Relaxed structures: P63/mmc TiSe(10-10) on P21/c ZrO2(11-1)

2 cells of TiSe(10-10) on 1 of ZrO2(11-1), with [1-210] along [101]; the film is strained by −0.4% and −3.2% in the plane and +2.0% along its normal. The learned potential PET-MAD placed the film on the substrate, for up to three pairs of terminations. DFT then relaxed up to 6 Å on each side of the interface, with the rest of the substrate held and the rest of the film rigid, and the same atoms of each slab alone.

The interface (48 O, 16 Se, 16 Ti and 24 Zr atoms), relaxed in r2SCAN+rVV10:
104
Lattice="6.7735 0 0 3.2502 6.5664 0 0 0 44.8" pbc="T T F"
O 4.405 2.139 6.933
O 1.409 1.271 7.38
O 6.147 4.508 7.468
Zr 6.158 2.23 7.824
O 6.006 0.114 7.861
O 3.123 4.295 8.081
Zr 4.511 5.889 8.1
Zr 3.013 2.236 8.363
Zr 7.934 5.181 8.379
O 3.235 0.074 8.894
O 7.782 3.197 9.078
O 4.978 2.363 9.43
O 4.263 6.176 10.068
O 8.239 5.456 10.46
O 2.769 2.034 10.655
Zr 6.24 6.392 10.999
O 6.053 4.342 11.148
Zr 8.021 3.399 11.236
Zr 4.729 2.778 11.422
O 6.696 1.851 11.551
Zr 9.738 6.395 11.693
O 3.222 4.189 12.015
O 4.497 0.752 12.198
O 4.926 6.53 12.576
O 7.801 3.821 13.26
O 4.98 3.032 13.638
O 9.509 6.17 13.828
Zr 2.99 3.955 14.159
O 2.789 1.919 14.315
Zr 4.752 1.017 14.422
Zr 1.475 0.35 14.581
O 6.688 6.014 14.688
Zr 6.487 3.979 14.844
O 6.742 1.763 15.175
O 4.497 4.901 15.365
O 8.45 4.113 15.743
O 4.551 1.404 16.427
O 1.73 0.616 16.805
O 6.259 3.754 16.995
Zr 6.514 1.538 17.326
O 9.563 6.069 17.481
Zr 4.752 5.167 17.589
Zr 8.249 4.5 17.747
O 3.438 3.598 17.855
Zr 3.237 1.562 18.011
O 6.742 5.913 18.342
O 1.247 2.485 18.532
O 5.2 1.696 18.909
O 4.551 5.554 19.594
O 8.485 4.781 19.975
O 3.012 1.324 20.16
Zr 6.502 5.693 20.5
Zr 1.498 2.746 20.75
O 6.308 3.668 20.679
Zr 4.992 2.098 20.907
O 6.944 1.183 20.983
Zr 3.239 5.705 21.179
O 3.477 3.492 21.478
O 4.785 0.077 21.734
O 5.17 5.915 22.077
O 8.12 3.069 22.755
O 5.126 2.355 23.102
O 3.001 5.359 23.309
Zr 3.196 3.196 23.669
Zr 5.043 0.275 23.845
O 6.974 5.242 23.944
O 3.081 1.179 23.977
Zr 4.943 6.198 24.084
O 7.008 1.119 24.27
Zr 6.707 3.209 24.309
O 4.771 4.121 24.936
O 1.808 3.378 25.389
Se 2.998 6.016 26.559
Se 6.374 6.198 26.623
Ti 4.975 4.046 26.871
Ti 8.03 4.142 27.005
Ti 4.905 0.968 27.862
Ti 1.406 0.905 27.992
Se 3.12 2.814 28.448
Se 6.505 2.798 28.557
Se 4.732 5.671 29.642
Se 8.097 5.741 29.605
Ti 6.547 0.93 30.35
Ti 3.106 0.968 30.33
Ti 3.019 4.225 30.846
Ti 6.498 4.226 30.869
Se 4.786 2.508 31.645
Se 1.403 2.484 31.664
Se 3.028 5.917 32.681
Se 6.415 5.917 32.681
Ti 1.438 0.941 33.735
Ti 4.825 0.941 33.735
Ti 4.753 4.32 33.732
Ti 8.139 4.32 33.732
Se 3.094 2.633 34.562
Se 6.481 2.633 34.562
Se 4.725 5.914 35.856
Se 8.112 5.914 35.856
Ti 3.133 1.189 36.516
Ti 6.52 1.189 36.516
Ti 3.067 4.071 36.518
Ti 6.454 4.071 36.518
Se 1.407 2.629 37.846
Se 4.793 2.629 37.846

The strained slab of P63/mmc TiSe(10-10) alone (16 Se and 16 Ti atoms), relaxed in r2SCAN+rVV10:
32
Lattice="6.7735 0 0 3.2502 6.5664 0 0 0 25.6" pbc="T T F"
Se 3.087 5.757 7.128
Se 6.473 5.757 7.128
Ti 1.496 0.682 8.408
Ti 4.882 0.682 8.408
Ti 4.814 4.266 8.408
Ti 8.201 4.266 8.408
Se 3.155 2.474 9.083
Se 6.542 2.474 9.083
Se 4.78 5.757 10.343
Se 8.167 5.757 10.343
Ti 3.193 0.87 11.16
Ti 6.58 0.87 11.16
Ti 3.117 4.079 11.161
Ti 6.504 4.079 11.161
Se 1.461 2.474 12.263
Se 4.848 2.474 12.263
Se 3.087 5.759 13.289
Se 6.474 5.759 13.289
Ti 1.497 0.784 14.343
Ti 4.884 0.784 14.343
Ti 4.811 4.163 14.341
Ti 8.198 4.163 14.341
Se 3.153 2.476 15.169
Se 6.54 2.476 15.169
Se 4.784 5.757 16.465
Se 8.171 5.757 16.465
Ti 3.192 1.032 17.124
Ti 6.579 1.032 17.124
Ti 3.126 3.913 17.126
Ti 6.512 3.913 17.126
Se 1.465 2.472 18.454
Se 4.852 2.472 18.454
